Relaxed structures from a DFT study of perovskite SrSnO3; (110) film at 0% biaxial strain

They can include metastable forms, forms that only their symmetry keeps from distorting, and reference structures, such as a clean host or a free molecule. Many lattices were held, and may come from another functional. Learned potentials proposed many of the starting structures, and made any amorphous part.

A crystal, started in the perovskite structure (SrSnO3), loosely relaxed in PBEsol while clamped as a (110) film:
{"group": "Pnma", "cell": {"a": 5.719, "b": 8.088, "c": 5.713}, "sites": [["O", "4c", 0.0173, 0.25, 0.5737], ["O", "8d", 0.2138, 0.039, 0.2132], ["Sn", "4b", 0, 0, 0.5], ["Sr", "4c", 0.0323, 0.75, 0.9931]]}

A crystal, started in the perovskite structure (SrSnO3), relaxed in PBEsol while clamped as a (110) film:
{"group": "P-1", "cell": {"a": 5.715, "b": 5.729, "c": 8.079, "alpha": 90.09, "beta": 90.11, "gamma": 90.05}, "sites": [["O", "2i", 0.0742, 0.4825, 0.75], ["O", "2i", 0.2135, 0.2141, 0.0391], ["O", "2i", 0.2137, 0.2143, 0.4609], ["O", "2i", 0.2863, 0.7142, 0.4607], ["O", "2i", 0.2866, 0.7142, 0.0394], ["O", "2i", 0.4258, 0.9821, 0.7499], ["Sn", "1c", 0, 0.5, 0], ["Sn", "1d", 0.5, 0, 0], ["Sn", "1f", 0.5, 0, 0.5], ["Sn", "1g", 0, 0.5, 0.5], ["Sr", "2i", 0.0071, 0.9675, 0.2499], ["Sr", "2i", 0.4929, 0.4675, 0.2501]]}

A crystal, started in the perovskite structure (SrSnO3), relaxed in r2SCAN+rVV10 while clamped as a (110) film:
{"group": "P-1", "cell": {"a": 5.71, "b": 5.712, "c": 8.07, "alpha": 90.01, "beta": 90.02, "gamma": 90.03}, "sites": [["O", "2i", 0.068, 0.4869, 0.75], ["O", "2i", 0.2169, 0.2172, 0.0356], ["O", "2i", 0.2169, 0.2173, 0.4644], ["O", "2i", 0.2831, 0.7172, 0.4642], ["O", "2i", 0.2831, 0.7172, 0.0358], ["O", "2i", 0.432, 0.9866, 0.75], ["Sn", "1c", 0, 0.5, 0], ["Sn", "1d", 0.5, 0, 0], ["Sn", "1f", 0.5, 0, 0.5], ["Sn", "1g", 0, 0.5, 0.5], ["Sr", "2i", 0.0055, 0.9732, 0.25], ["Sr", "2i", 0.4945, 0.4732, 0.25]]}

A crystal, started in the perovskite structure (SrSnO3), relaxed in LDA while clamped as a (110) film:
{"group": "P-1", "cell": {"a": 5.661, "b": 5.675, "c": 8.002, "alpha": 90.09, "beta": 90.11, "gamma": 90.06}, "sites": [["O", "2i", 0.0748, 0.4825, 0.7501], ["O", "2i", 0.2133, 0.2139, 0.0395], ["O", "2i", 0.2136, 0.2142, 0.4605], ["O", "2i", 0.2864, 0.7141, 0.4603], ["O", "2i", 0.2867, 0.714, 0.0398], ["O", "2i", 0.4252, 0.982, 0.7499], ["Sn", "1c", 0, 0.5, 0], ["Sn", "1d", 0.5, 0, 0], ["Sn", "1f", 0.5, 0, 0.5], ["Sn", "1g", 0, 0.5, 0.5], ["Sr", "2i", 0.0073, 0.9668, 0.2499], ["Sr", "2i", 0.4926, 0.4668, 0.2501]]}
